Relaxed structures from a DFT study of interstitial Cu at the extrinsic stacking fault on (111) in SiC (F-43m)

They can include metastable forms and reference structures, such as a clean host or a free molecule. Learned potentials proposed many of the starting structures, and made any amorphous part.

A guest at one site (C120CuSi120, charge +1), relaxed in r2SCAN:
241
Lattice="9.2414 -5.3355 0 0 10.671 0 0 0 25.1666" pbc="T T T"
C 7.617 -2.618 1.839
C 4.706 2.718 1.839
C 1.541 7.906 1.839
C 3.104 -0.012 1.851
C 6.154 0.014 1.873
C 9.233 -0.012 1.873
C 1.541 2.695 1.851
C 7.717 2.668 1.873
C 3.089 5.324 1.873
C 6.168 5.35 1.873
C 9.219 5.323 1.851
C 4.606 8.003 1.873
Si 9.086 -3.466 2.435
Si 3.236 1.869 2.436
Si 1.541 9.603 2.435
Si 4.629 -0.893 2.508
Si 7.683 -0.86 2.508
Si 9.227 1.749 2.508
Si 6.195 1.781 2.508
Si 7.694 4.443 2.508
Si 1.541 4.456 2.508
Si 4.64 4.475 2.508
Si 3.096 7.085 2.508
Si 6.128 7.117 2.508
Cu 1.541 0.89 3.156
C 6.156 -3.554 4.394
C 9.216 -3.541 4.419
C 4.621 -0.888 4.396
C 7.697 -0.885 4.394
C 3.107 1.795 4.419
C 6.166 1.781 4.394
C 1.541 4.447 4.396
C 7.702 4.447 4.396
C 4.625 4.45 4.394
C 0 7.109 4.394
C 3.082 7.109 4.394
C 1.541 9.752 4.419
Si 6.161 -1.777 5.031
Si 9.238 -1.763 5.037
Si 4.636 0.886 5.037
Si 7.702 0.89 5.032
Si 9.231 3.548 5.037
Si 3.084 3.573 5.037
Si 6.162 3.558 5.031
Si 1.541 6.225 5.031
Si 4.621 6.226 5.032
Si 7.687 6.221 5.037
Si 3.092 8.883 5.037
Si 1.541 0.89 5.233
C 3.084 -1.778 6.922
C 6.163 -1.779 6.915
C 4.623 0.888 6.922
C 7.702 0.89 6.915
C 0.002 3.561 6.922
C 3.08 3.561 6.922
C 6.16 3.557 6.915
C 9.239 3.558 6.922
C 1.541 6.228 6.915
C 4.621 6.226 6.915
C 7.7 6.223 6.922
C 1.541 0.89 7.028
Si 4.625 -2.669 7.552
Si 7.701 -2.667 7.551
Si 3.105 -0.013 7.583
Si 6.165 -0.002 7.552
Si 1.541 2.696 7.583
Si 4.621 2.669 7.551
Si 7.697 2.666 7.552
Si 0.001 5.341 7.552
Si 3.081 5.341 7.552
Si 6.157 5.334 7.552
Si 9.218 5.323 7.583
Si 1.541 8.004 7.551
C 4.623 -2.668 9.432
C 7.702 -2.667 9.432
C 6.163 -0.001 9.432
C 4.621 2.668 9.432
C 7.699 2.668 9.432
C 0.001 5.339 9.432
C 3.08 5.339 9.432
C 6.16 5.335 9.432
C 1.541 8.005 9.432
C 3.087 -0.003 9.45
C 1.541 2.676 9.451
C 9.235 5.333 9.45
Si 6.162 -3.558 10.068
Si 9.239 -3.555 10.075
Si 4.628 -0.892 10.076
Si 7.703 -0.888 10.068
Si 3.084 1.781 10.075
Si 6.161 1.778 10.068
Si 4.62 4.447 10.068
Si 7.695 4.443 10.076
Si 1.541 4.455 10.076
Si -0.001 7.116 10.068
Si 3.082 7.116 10.068
Si 1.541 9.779 10.075
C 6.162 -3.557 11.956
C 1.541 -0.889 11.96
C 4.624 -0.89 11.96
C 7.702 -0.888 11.956
C 0 1.78 11.96
C 3.081 1.78 11.96
C 6.161 1.778 11.956
C 4.62 4.447 11.956
C 7.699 4.445 11.96
C 1.541 4.45 11.96
C 0 7.116 11.956
C 3.081 7.116 11.956
Si 4.622 -2.668 12.584
Si 7.701 -2.667 12.583
Si -0.001 0 12.584
Si 3.082 0 12.584
Si 6.163 0.001 12.584
Si 1.541 2.67 12.584
Si 4.622 2.669 12.583
Si 7.701 2.667 12.584
Si 0 5.338 12.584
Si 3.081 5.338 12.584
Si 6.16 5.336 12.584
Si 1.541 8.003 12.583
C 4.621 -2.668 14.466
C 7.701 -2.667 14.465
C 0 0.001 14.465
C 3.081 0.001 14.465
C 6.162 0.001 14.466
C 1.541 2.669 14.465
C 4.621 2.669 14.465
C 7.701 2.668 14.466
C 0 5.337 14.466
C 3.081 5.337 14.466
C 6.161 5.336 14.466
C 1.541 8.004 14.465
Si 7.701 -4.445 15.096
Si 3.081 -1.778 15.096
Si 6.161 -1.778 15.096
Si 1.541 0.89 15.095
Si 4.621 0.89 15.096
Si 7.701 0.89 15.097
Si 0 3.558 15.096
Si 3.081 3.558 15.096
Si 6.161 3.558 15.096
Si 1.541 6.225 15.096
Si 4.621 6.225 15.097
Si 0 8.893 15.096
C 7.701 -4.445 16.986
C 3.081 -1.778 16.986
C 6.161 -1.778 16.987
C 1.541 0.89 16.985
C 4.621 0.89 16.986
C 7.702 0.89 16.987
C 0 3.558 16.986
C 3.081 3.558 16.986
C 6.161 3.558 16.987
C 1.541 6.225 16.987
C 4.621 6.225 16.987
C 0 8.893 16.986
Si 4.621 -2.667 17.608
Si 7.701 -2.667 17.608
Si 0.001 0.001 17.607
Si 3.081 0.001 17.607
Si 6.161 0.001 17.608
Si 1.541 2.668 17.607
Si 4.621 2.669 17.608
Si 7.702 2.668 17.608
Si 0 5.336 17.608
Si 3.081 5.336 17.608
Si 6.161 5.336 17.608
Si 1.541 8.004 17.608
C 4.62 -2.667 19.495
C 7.701 -2.667 19.496
C 0.001 0.001 19.494
C 3.08 0.001 19.494
C 6.161 0.001 19.495
C 1.541 2.668 19.494
C 4.621 2.669 19.496
C 7.702 2.669 19.495
C 0 5.336 19.495
C 3.081 5.336 19.495
C 6.162 5.337 19.495
C 1.541 8.004 19.496
Si 6.161 -3.556 20.116
Si 1.541 -0.888 20.115
Si 4.62 -0.888 20.114
Si 7.701 -0.888 20.116
Si 0 1.779 20.115
Si 3.081 1.779 20.115
Si 6.162 1.78 20.116
Si 1.541 4.445 20.114
Si 4.622 4.447 20.116
Si 7.703 4.448 20.114
Si 0 7.114 20.116
Si 3.081 7.114 20.116
C 6.16 -3.555 22.007
C 1.541 -0.889 22.006
C 4.618 -0.887 22.004
C 7.699 -0.888 22.007
C 0 1.779 22.006
C 3.081 1.779 22.006
C 6.163 1.781 22.007
C 1.541 4.443 22.004
C 4.623 4.448 22.007
C 7.705 4.449 22.004
C 0.001 7.112 22.007
C 3.08 7.112 22.007
Si 7.701 -4.444 22.623
Si 6.155 -1.774 22.622
Si 9.24 -1.778 22.623
Si 1.541 0.89 22.625
Si 4.622 0.892 22.623
Si 7.702 0.89 22.629
Si 3.083 3.558 22.623
Si 6.167 3.561 22.622
Si 1.541 6.219 22.622
Si 4.621 6.225 22.629
Si 0.001 8.892 22.623
Si 3.08 8.892 22.623
C 7.699 -4.44 24.518
C 6.147 -1.77 24.513
C 9.236 -1.779 24.517
C 1.541 0.89 24.52
C 4.623 0.896 24.518
C 7.702 0.89 24.524
C 3.087 3.557 24.517
C 6.176 3.566 24.513
C 1.541 6.209 24.513
C 4.621 6.225 24.524
C 0.004 8.889 24.517
C 3.077 8.889 24.517
Si 7.682 -2.656 25.112
Si 3.083 -0.001 25.129
Si 6.159 0.006 25.144
Si 9.238 -0.004 25.144
Si 1.541 2.671 25.129
Si 4.641 2.68 25.112
Si 7.707 2.668 25.144
Si 3.084 5.332 25.144
Si 6.163 5.342 25.144
Si 9.239 5.335 25.129
Si 1.541 7.981 25.112
Si 4.615 8.003 25.144

A guest at one site (C120CuSi120, charge +1), relaxed in r2SCAN:
241
Lattice="9.2414 -5.3355 0 0 10.671 0 0 0 25.1666" pbc="T T T"
Si 4.622 -2.666 0.003
Si 7.702 -2.669 0.003
Si 3.08 -0.003 0.011
Si 6.168 -0.003 0.012
Si 1.537 2.67 0.011
Si 4.624 2.67 0.011
Si 7.7 2.667 0.003
Si 0.002 5.336 0.003
Si 3.08 5.344 0.012
Si 6.159 5.336 0.003
Si 9.234 5.332 0.012
Si 1.539 8.005 0.003
C 4.621 -2.666 1.886
C 7.702 -2.668 1.886
C 3.08 0 1.89
C 6.164 -0.001 1.891
C 1.539 2.669 1.89
C 4.621 2.669 1.89
C 7.7 2.668 1.886
C 0.001 5.336 1.886
C 3.08 5.34 1.891
C 6.16 5.336 1.886
C 9.238 5.334 1.891
C 1.54 8.005 1.886
Si 6.161 -3.556 2.513
Si 9.24 -3.557 2.516
Si 1.539 -0.889 2.516
Si 4.622 -0.889 2.516
Si 7.703 -0.89 2.516
Si 3.08 1.779 2.517
Si 6.162 1.778 2.516
Si 1.54 4.448 2.516
Si 4.62 4.448 2.516
Si 7.699 4.446 2.516
Si 0 7.115 2.513
Si 3.08 7.117 2.516
C 6.161 -3.556 4.397
C 1.54 -0.889 4.399
C 4.621 -0.889 4.399
C 7.702 -0.889 4.399
C 0 1.779 4.399
C 3.08 1.779 4.399
C 6.161 1.779 4.399
C 1.54 4.447 4.399
C 4.62 4.447 4.399
C 7.7 4.446 4.399
C 0 7.115 4.397
C 3.08 7.116 4.399
Si 7.7 -4.446 5.023
Si 3.08 -1.777 5.024
Si 6.161 -1.778 5.023
Si 1.54 0.89 5.024
Si 4.621 0.89 5.024
Si 7.701 0.889 5.023
Si 0.001 3.557 5.024
Si 3.08 3.558 5.024
Si 6.16 3.557 5.024
Si 1.54 6.226 5.023
Si 4.62 6.226 5.024
Si -0.001 8.893 5.023
C 7.701 -4.446 6.909
C 3.08 -1.777 6.91
C 6.161 -1.778 6.909
C 1.54 0.89 6.91
C 4.62 0.89 6.91
C 7.701 0.89 6.909
C 0 3.557 6.91
C 3.08 3.558 6.91
C 6.16 3.557 6.91
C 1.54 6.226 6.909
C 4.62 6.226 6.909
C -0.001 8.893 6.909
Si 4.62 -2.667 7.531
Si 7.701 -2.667 7.531
Si 0 0.001 7.532
Si 3.08 0.001 7.533
Si 6.161 0.001 7.532
Si 1.54 2.668 7.533
Si 4.62 2.668 7.533
Si 7.7 2.668 7.531
Si 0 5.336 7.531
Si 3.08 5.336 7.532
Si 6.16 5.336 7.531
Si 1.54 8.004 7.531
C 4.62 -2.667 9.419
C 7.701 -2.667 9.419
C 0 0.001 9.42
C 3.08 0.001 9.422
C 6.161 0.001 9.42
C 1.54 2.668 9.422
C 4.62 2.668 9.422
C 7.7 2.668 9.419
C 0 5.336 9.419
C 3.08 5.336 9.42
C 6.16 5.336 9.419
C 1.54 8.004 9.419
Si 6.161 -3.556 10.042
Si 1.54 -0.889 10.045
Si 4.621 -0.889 10.045
Si 7.701 -0.889 10.044
Si 0 1.779 10.045
Si 3.08 1.779 10.048
Si 6.161 1.779 10.045
Si 1.54 4.447 10.045
Si 4.62 4.447 10.045
Si 7.701 4.447 10.044
Si 0 7.115 10.042
Si 3.08 7.115 10.044
C 6.161 -3.556 11.935
C 9.24 -3.557 11.941
C 1.539 -0.889 11.941
C 4.621 -0.889 11.942
C 7.702 -0.889 11.938
C 3.08 1.779 11.947
C 6.162 1.779 11.942
C 1.54 4.448 11.941
C 4.621 4.448 11.942
C 7.7 4.447 11.938
C 0 7.115 11.935
C 3.08 7.115 11.938
Si 4.623 -2.669 12.553
Si 7.698 -2.668 12.553
Si 3.08 -0.002 12.558
Si 6.163 -0.001 12.557
Si 9.24 0.004 12.553
Si 1.538 2.67 12.558
Si 4.623 2.67 12.558
Si 7.704 2.668 12.553
Si 3.08 5.339 12.557
Si 6.162 5.339 12.553
Si 9.239 5.335 12.557
Si 1.538 8.002 12.553
C 7.693 -2.668 14.444
C 6.164 -0.001 14.449
C 9.238 0.007 14.444
C 7.709 2.668 14.444
C 3.08 5.34 14.449
C 6.164 5.343 14.444
C 9.238 5.334 14.449
C 1.536 7.998 14.444
C 4.625 7.998 14.444
C 3.08 -0.006 14.455
C 1.534 2.672 14.455
C 4.627 2.672 14.455
Si 9.221 -1.766 15.049
Si 6.181 3.569 15.049
Si 3.08 8.87 15.049
Si 7.703 -4.442 15.078
Si 6.157 -1.778 15.078
Si 1.534 0.887 15.066
Si 4.626 0.887 15.066
Si 7.699 0.894 15.078
Si 3.08 3.564 15.066
Si 1.538 6.222 15.078
Si 4.623 6.222 15.078
Si 0.004 8.893 15.078
C 9.159 -1.73 16.947
C 6.243 3.605 16.947
C 3.08 8.798 16.947
C 7.707 -4.432 16.979
C 6.146 -1.779 16.979
C 1.517 0.876 16.96
C 4.644 0.876 16.96
C 7.695 0.903 16.979
C 3.08 3.585 16.96
C 1.532 6.214 16.979
C 4.629 6.214 16.979
C 0.014 8.892 16.979
Si 3.08 -0.174 17.538
Si 1.389 2.756 17.538
Si 4.772 2.756 17.538
Si 7.669 -2.666 17.613
Si 6.17 -0.004 17.614
Si 9.224 0.028 17.613
Si 7.734 2.67 17.613
Si 3.08 5.346 17.614
Si 9.233 5.331 17.614
Si 6.178 5.364 17.613
Si 1.525 7.975 17.613
Si 4.636 7.975 17.613
Cu 3.08 1.779 18.281
C 7.696 -2.665 19.499
C 0 0.001 19.501
C 3.08 -0.03 19.525
C 6.161 0.001 19.501
C 9.237 0.004 19.499
C 1.514 2.684 19.525
C 4.647 2.684 19.525
C 7.706 2.67 19.499
C 3.08 5.337 19.501
C 6.165 5.34 19.499
C 1.539 7.998 19.499
C 4.622 7.999 19.499
Si 6.161 -3.556 20.138
Si 9.227 -3.561 20.142
Si 4.632 -0.899 20.142
Si 7.701 -0.888 20.136
Si 6.175 1.775 20.142
Si 7.701 4.447 20.136
Si 1.537 4.462 20.142
Si 4.624 4.462 20.142
Si 0 7.115 20.138
Si 3.08 7.114 20.136
Si 1.529 9.772 20.142
Si 3.081 1.779 20.348
C 6.161 -3.556 22.021
C 9.239 -3.559 22.027
C 4.624 -0.889 22.027
C 7.703 -0.89 22.02
C 6.163 1.776 22.027
C 7.699 4.446 22.02
C 1.542 4.45 22.027
C 4.619 4.45 22.027
C 0 7.115 22.021
C 3.08 7.117 22.02
C 1.537 9.782 22.027
C 3.08 1.779 22.14
Si 3.08 -1.778 22.657
Si 6.165 -1.78 22.658
Si 1.515 0.876 22.691
Si 4.646 0.876 22.691
Si 7.705 0.887 22.658
Si 0 3.558 22.657
Si 3.08 3.587 22.691
Si 6.161 3.558 22.657
Si 9.237 3.556 22.658
Si 1.54 6.231 22.658
Si 4.62 6.231 22.658
Si 7.697 6.223 22.658
C 3.08 -1.777 24.539
C 6.163 -1.778 24.539
C 7.703 0.888 24.539
C 0.001 3.557 24.539
C 6.16 3.557 24.539
C 9.239 3.557 24.539
C 1.541 6.228 24.539
C 4.62 6.228 24.539
C 7.699 6.224 24.539
C 1.533 0.886 24.559
C 4.628 0.886 24.559
C 3.08 3.566 24.559

A guest at one site (C120CuSi120, charge +1), relaxed in r2SCAN:
241
Lattice="9.2414 -5.3355 0 0 10.671 0 0 0 25.1666" pbc="T T T"
Si 4.621 -2.667 0.004
Si 7.701 -2.668 0.004
Si -0.001 0 0.003
Si 3.08 0.001 0.004
Si 6.161 0 0.003
Si 1.54 2.668 0.004
Si 4.62 2.668 0.004
Si 7.701 2.668 0.004
Si 0 5.336 0.004
Si 3.08 5.337 0.003
Si 6.16 5.336 0.004
Si 1.54 8.004 0.004
C 4.621 -2.667 1.886
C 7.701 -2.667 1.886
C 0 0 1.886
C 3.08 0.001 1.886
C 6.161 0 1.886
C 1.54 2.668 1.886
C 4.62 2.668 1.886
C 7.701 2.668 1.886
C 0 5.336 1.886
C 3.08 5.336 1.886
C 6.16 5.336 1.886
C 1.54 8.004 1.886
Si 6.161 -3.556 2.513
Si 1.54 -0.889 2.513
Si 4.621 -0.889 2.513
Si 7.701 -0.889 2.513
Si 0 1.779 2.513
Si 3.08 1.779 2.513
Si 6.161 1.779 2.513
Si 1.54 4.447 2.513
Si 4.62 4.447 2.513
Si 7.701 4.447 2.513
Si 0 7.115 2.513
Si 3.08 7.115 2.513
C 6.161 -3.557 4.398
C 1.54 -0.889 4.398
C 4.621 -0.889 4.398
C 7.701 -0.889 4.398
C 0 1.779 4.398
C 3.08 1.779 4.399
C 6.161 1.779 4.398
C 1.54 4.447 4.398
C 4.62 4.447 4.398
C 7.701 4.447 4.398
C 0 7.115 4.398
C 3.08 7.115 4.398
Si 7.701 -4.446 5.022
Si 3.08 -1.778 5.022
Si 6.161 -1.778 5.022
Si 1.54 0.89 5.023
Si 4.621 0.89 5.023
Si 7.701 0.89 5.022
Si 0 3.557 5.022
Si 3.08 3.558 5.023
Si 6.161 3.557 5.022
Si 1.54 6.225 5.022
Si 4.62 6.225 5.022
Si 0 8.893 5.022
C 7.701 -4.446 6.909
C 3.08 -1.778 6.91
C 6.161 -1.778 6.909
C 1.54 0.89 6.911
C 4.621 0.89 6.911
C 7.701 0.89 6.909
C 0 3.558 6.91
C 3.08 3.558 6.911
C 6.161 3.558 6.91
C 1.54 6.225 6.909
C 4.62 6.225 6.909
C 0 8.893 6.909
Si 4.621 -2.667 7.531
Si 7.701 -2.668 7.531
Si -0.001 0 7.531
Si 3.08 0 7.532
Si 6.161 0 7.531
Si 1.54 2.668 7.532
Si 4.621 2.668 7.532
Si 7.701 2.668 7.531
Si 0 5.336 7.531
Si 3.08 5.337 7.531
Si 6.161 5.336 7.531
Si 1.54 8.004 7.531
C 4.622 -2.667 9.42
C 7.701 -2.668 9.42
C 3.08 0 9.422
C 6.163 -0.001 9.421
C 1.54 2.669 9.422
C 4.621 2.669 9.422
C 7.701 2.667 9.42
C 0.001 5.337 9.42
C 3.08 5.338 9.421
C 6.16 5.337 9.42
C 9.239 5.335 9.421
C 1.539 8.004 9.42
Si 6.161 -3.556 10.048
Si 9.24 -3.557 10.044
Si 4.622 -0.89 10.044
Si 7.705 -0.891 10.044
Si 3.08 1.779 10.045
Si 6.162 1.778 10.044
Si 1.54 4.449 10.044
Si 4.621 4.449 10.044
Si 7.697 4.445 10.044
Si 0 7.115 10.048
Si 3.08 7.119 10.044
Si 1.539 9.781 10.044
C 6.161 -3.556 11.947
C 9.239 -3.56 11.942
C 4.625 -0.889 11.942
C 7.71 -0.894 11.94
C 3.08 1.779 11.944
C 6.163 1.775 11.942
C 7.692 4.442 11.94
C 1.542 4.451 11.942
C 4.619 4.451 11.942
C 0 7.115 11.947
C 3.08 7.125 11.94
C 1.536 9.782 11.942
Si 3.08 -0.004 12.549
Si 6.173 -0.007 12.545
Si 1.537 2.67 12.549
Si 4.624 2.67 12.549
Si 9.229 5.329 12.545
Si 3.08 5.35 12.545
Si 4.622 -2.665 12.565
Si 7.702 -2.67 12.565
Si 7.7 2.666 12.565
Si 0.003 5.337 12.565
Si 6.158 5.337 12.565
Si 1.538 8.006 12.565
C 3.08 -0.012 14.445
C 6.199 -0.022 14.436
C 1.529 2.675 14.445
C 4.632 2.675 14.445
C 9.203 5.314 14.436
C 3.08 5.38 14.436
C 4.624 -2.662 14.46
C 7.704 -2.673 14.46
C 7.698 2.662 14.46
C 0.006 5.337 14.46
C 6.154 5.337 14.46
C 1.536 8.009 14.46
Si 1.472 0.85 15.028
Si 4.689 0.85 15.028
Si 3.08 3.637 15.028
Si 6.169 -1.789 15.093
Si 9.235 -1.774 15.089
Si 7.715 0.889 15.093
Si 9.233 3.546 15.093
Si 6.167 3.561 15.089
Si 1.534 6.238 15.093
Si 4.626 6.238 15.093
Si 7.687 6.224 15.093
Si 3.08 8.886 15.089
Cu 3.08 1.779 16.396
C 6.163 -1.783 16.989
C 9.214 -1.762 16.988
C 1.475 0.852 17.012
C 4.686 0.852 17.012
C 7.707 0.89 16.989
C 3.08 3.633 17.012
C 6.188 3.573 16.988
C 9.239 3.553 16.989
C 1.537 6.23 16.989
C 4.624 6.23 16.989
C 7.695 6.226 16.989
C 3.08 8.861 16.988
Si 4.631 -2.674 17.624
Si 7.69 -2.673 17.624
Si 6.194 -0.019 17.635
Si 7.712 2.663 17.624
Si -0.001 5.349 17.624
Si 6.162 5.349 17.624
Si 9.208 5.317 17.635
Si 3.08 5.375 17.635
Si 1.53 7.997 17.624
Si 3.08 -0.104 17.691
Si 1.45 2.72 17.691
Si 4.711 2.72 17.691
C 4.622 -2.667 19.509
C 7.701 -2.669 19.509
C 3.08 -0.008 19.538
C 6.167 -0.003 19.515
C 1.532 2.673 19.538
C 4.628 2.673 19.538
C 7.701 2.666 19.509
C 0.001 5.337 19.509
C 3.08 5.343 19.515
C 6.159 5.337 19.509
C 9.235 5.332 19.515
C 1.538 8.004 19.509
Si 6.161 -3.556 20.146
Si 7.706 -0.892 20.148
Si 7.696 4.444 20.148
Si 0 7.115 20.146
Si 3.08 7.121 20.148
Si 9.229 -3.563 20.156
Si 4.632 -0.896 20.156
Si 3.08 1.779 20.151
Si 6.173 1.773 20.156
Si 1.54 4.46 20.156
Si 4.621 4.46 20.156
Si 1.528 9.775 20.156
C 6.161 -3.556 22.027
C 9.239 -3.558 22.032
C 4.623 -0.89 22.032
C 7.703 -0.89 22.028
C 3.08 1.779 22.027
C 6.163 1.777 22.032
C 1.54 4.45 22.032
C 4.62 4.45 22.032
C 7.699 4.445 22.028
C 0 7.115 22.027
C 3.08 7.117 22.028
C 1.537 9.781 22.032
Si 3.08 -1.778 22.661
Si 6.164 -1.779 22.661
Si 1.539 0.889 22.661
Si 4.622 0.889 22.661
Si 7.704 0.888 22.661
Si 0 3.557 22.661
Si 3.08 3.559 22.661
Si 6.16 3.557 22.661
Si 9.238 3.556 22.661
Si 1.54 6.228 22.661
Si 4.62 6.228 22.661
Si 7.698 6.224 22.661
C 7.7 -4.446 24.541
C 3.08 -1.777 24.541
C 6.162 -1.778 24.541
C 1.54 0.89 24.541
C 4.62 0.89 24.541
C 7.702 0.889 24.541
C 0 3.557 24.541
C 3.08 3.557 24.541
C 6.16 3.557 24.541
C 9.24 3.557 24.541
C 1.54 6.226 24.541
C 4.62 6.226 24.541

A guest at one site (C120CuSi120, charge +1), relaxed in r2SCAN:
241
Lattice="9.2414 -5.3355 0 0 10.671 0 0 0 25.1666" pbc="T T T"
C 4.621 -2.664 1.877
C 7.702 -2.664 1.878
C 0.001 0.004 1.877
C 3.081 0.004 1.877
C 6.162 0.004 1.878
C 1.541 2.672 1.877
C 4.622 2.672 1.878
C 7.702 2.672 1.877
C 0.001 5.34 1.878
C 3.081 5.34 1.878
C 6.162 5.34 1.878
C 1.541 8.008 1.877
Si 6.162 -3.553 2.501
Si 1.541 -0.885 2.501
Si 4.622 -0.885 2.501
Si 7.702 -0.885 2.501
Si 0.001 1.782 2.501
Si 3.082 1.782 2.501
Si 6.162 1.783 2.501
Si 1.541 4.45 2.501
Si 4.622 4.45 2.501
Si 7.702 4.45 2.501
Si 0.001 7.118 2.501
Si 3.081 7.118 2.501
C 6.161 -3.553 4.389
C 1.541 -0.885 4.389
C 4.622 -0.885 4.389
C 7.702 -0.885 4.389
C 0.001 1.782 4.389
C 3.082 1.782 4.389
C 6.163 1.783 4.389
C 1.541 4.449 4.389
C 4.622 4.45 4.389
C 7.702 4.451 4.389
C 0.001 7.118 4.389
C 3.081 7.118 4.389
Si 7.701 -4.442 5.01
Si 3.082 -1.775 5.01
Si 6.162 -1.774 5.01
Si 1.541 0.893 5.01
Si 4.623 0.894 5.01
Si 7.703 0.893 5.01
Si 0.001 3.561 5.01
Si 3.082 3.561 5.01
Si 6.162 3.561 5.01
Si 1.541 6.228 5.01
Si 4.621 6.229 5.01
Si 0.001 8.896 5.01
C 7.7 -4.441 6.9
C 3.082 -1.775 6.901
C 6.162 -1.773 6.9
C 1.541 0.894 6.901
C 4.624 0.895 6.9
C 7.703 0.893 6.9
C 0 3.56 6.9
C 3.082 3.56 6.9
C 6.162 3.562 6.9
C 1.541 6.226 6.9
C 4.621 6.229 6.9
C 0.001 8.896 6.901
Si 9.239 -5.33 7.516
Si 4.623 -2.664 7.518
Si 7.7 -2.663 7.52
Si 3.085 0.006 7.516
Si 6.164 0.005 7.52
Si 1.541 2.673 7.518
Si 4.624 2.673 7.52
Si 7.701 2.671 7.518
Si 0.001 5.337 7.52
Si 3.081 5.337 7.52
Si 6.16 5.341 7.52
Si 1.541 8.004 7.516
C 9.238 -5.329 9.409
C 4.625 -2.665 9.411
C 7.7 -2.662 9.413
C 3.086 0.007 9.409
C 6.165 0.005 9.413
C 1.541 2.675 9.411
C 4.624 2.674 9.413
C 7.699 2.67 9.411
C 0.001 5.336 9.413
C 3.082 5.336 9.413
C 6.159 5.341 9.413
C 1.541 8.002 9.409
Si 6.163 -3.554 10.042
Si 1.541 -0.885 10.003
Si 4.63 -0.888 10.028
Si 7.702 -0.885 10.042
Si 0 1.791 10.028
Si 3.083 1.791 10.028
Si 6.161 1.782 10.042
Si 9.236 1.777 10.028
Si 7.694 4.447 10.028
Si 1.541 4.452 10.042
Si 4.622 4.45 10.042
Si 3.088 7.112 10.028
C 6.162 -3.553 11.943
C 9.235 -3.527 11.929
C 1.541 -0.885 11.867
C 4.648 -0.892 11.929
C 7.702 -0.885 11.942
C 3.089 1.808 11.929
C 6.162 1.782 11.943
C 9.224 1.763 11.929
C 1.541 4.45 11.943
C 7.676 4.443 11.929
C 4.622 4.45 11.942
C 3.1 7.099 11.929
Si 9.16 -5.284 12.497
Si 3.164 0.051 12.497
Si 1.541 7.913 12.497
Si 4.626 -2.667 12.567
Si 7.692 -2.653 12.572
Si 6.177 0.007 12.571
Si 9.238 -0.01 12.572
Si 1.541 2.677 12.567
Si 4.632 2.683 12.572
Si 7.698 2.669 12.567
Si 3.086 5.325 12.572
Si 6.147 5.343 12.572
Cu 1.542 -0.885 13.842
C 9.176 -5.293 14.486
C 4.647 -2.678 14.458
C 7.7 -2.658 14.461
C 3.148 0.042 14.486
C 6.168 0.003 14.461
C 9.238 0 14.461
C 1.541 2.7 14.458
C 4.624 2.678 14.461
C 7.678 2.657 14.458
C 3.086 5.335 14.461
C 6.156 5.338 14.461
C 1.541 7.931 14.486
Si 7.67 -4.424 15.112
Si 6.173 -1.77 15.103
Si 9.233 -1.767 15.103
Si 4.654 0.912 15.112
Si 7.701 0.881 15.103
Si 3.091 3.568 15.103
Si 6.151 3.566 15.103
Si 1.541 6.192 15.112
Si 4.623 6.217 15.103
Si 3.166 -1.823 15.169
Si 1.541 0.991 15.169
Si 9.158 3.512 15.169
C 7.695 -4.438 16.996
C 3.088 -1.778 17.021
C 6.162 -1.773 16.993
C 1.541 0.901 17.021
C 4.63 0.898 16.996
C 7.703 0.893 16.993
C 0 3.56 16.993
C 3.082 3.56 16.993
C 6.162 3.562 16.993
C 9.236 3.557 17.021
C 1.541 6.22 16.996
C 4.621 6.228 16.993
Si 9.232 -5.326 17.634
Si 4.634 -2.671 17.641
Si 7.701 -2.661 17.629
Si 3.092 0.01 17.634
Si 6.165 0.004 17.629
Si 1.541 2.686 17.641
Si 4.623 2.674 17.629
Si 7.69 2.665 17.641
Si -0.001 5.337 17.629
Si 3.083 5.337 17.629
Si 6.159 5.339 17.629
Si 1.541 7.995 17.634
C 4.625 -2.666 19.514
C 7.702 -2.663 19.508
C -0.001 0.005 19.509
C 3.083 0.005 19.509
C 6.163 0.004 19.508
C 1.541 2.676 19.514
C 4.622 2.673 19.508
C 7.699 2.67 19.514
C 0 5.339 19.508
C 3.082 5.339 19.508
C 6.161 5.339 19.508
C 1.541 8.005 19.509
Si 6.165 -3.554 20.143
Si 1.541 -0.885 20.139
Si 4.624 -0.885 20.142
Si 7.702 -0.885 20.141
Si 0 1.784 20.142
Si 3.082 1.784 20.142
Si 6.159 1.781 20.143
Si 1.541 4.453 20.143
Si 4.622 4.45 20.141
Si 7.7 4.45 20.142
Si 0 7.116 20.142
Si 3.083 7.116 20.142
C 6.163 -3.554 22.022
C 1.541 -0.885 22.019
C 4.622 -0.885 22.022
C 7.702 -0.885 22.021
C 0.001 1.783 22.022
C 3.082 1.783 22.022
C 6.161 1.782 22.022
C 1.541 4.452 22.022
C 4.622 4.45 22.021
C 7.702 4.45 22.022
C 0.001 7.118 22.022
C 3.082 7.118 22.022
Si 3.081 -1.774 22.649
Si 1.541 0.893 22.649
Si 0.001 8.897 22.649
Si 7.703 -4.442 22.651
Si 6.162 -1.775 22.65
Si 4.621 0.893 22.651
Si 7.702 0.893 22.65
Si 0.001 3.562 22.65
Si 3.082 3.562 22.65
Si 6.162 3.561 22.65
Si 1.541 6.229 22.651
Si 4.622 6.229 22.65
C 7.702 -4.442 24.533
C 3.081 -1.774 24.532
C 6.162 -1.774 24.533
C 1.541 0.893 24.532
C 4.621 0.893 24.533
C 7.702 0.893 24.533
C 0.001 3.561 24.533
C 3.081 3.561 24.533
C 6.162 3.561 24.533
C 1.541 6.229 24.533
C 4.622 6.229 24.533
C 0.001 8.897 24.532
Si 4.622 -2.664 25.159
Si 7.702 -2.664 25.159
Si 0.001 0.004 25.159
Si 3.081 0.004 25.159
Si 6.162 0.004 25.159
Si 1.541 2.672 25.159
Si 4.622 2.672 25.159
Si 7.702 2.672 25.159
Si 0.001 5.34 25.159
Si 3.081 5.34 25.159
Si 6.162 5.34 25.159
Si 1.541 8.008 25.159
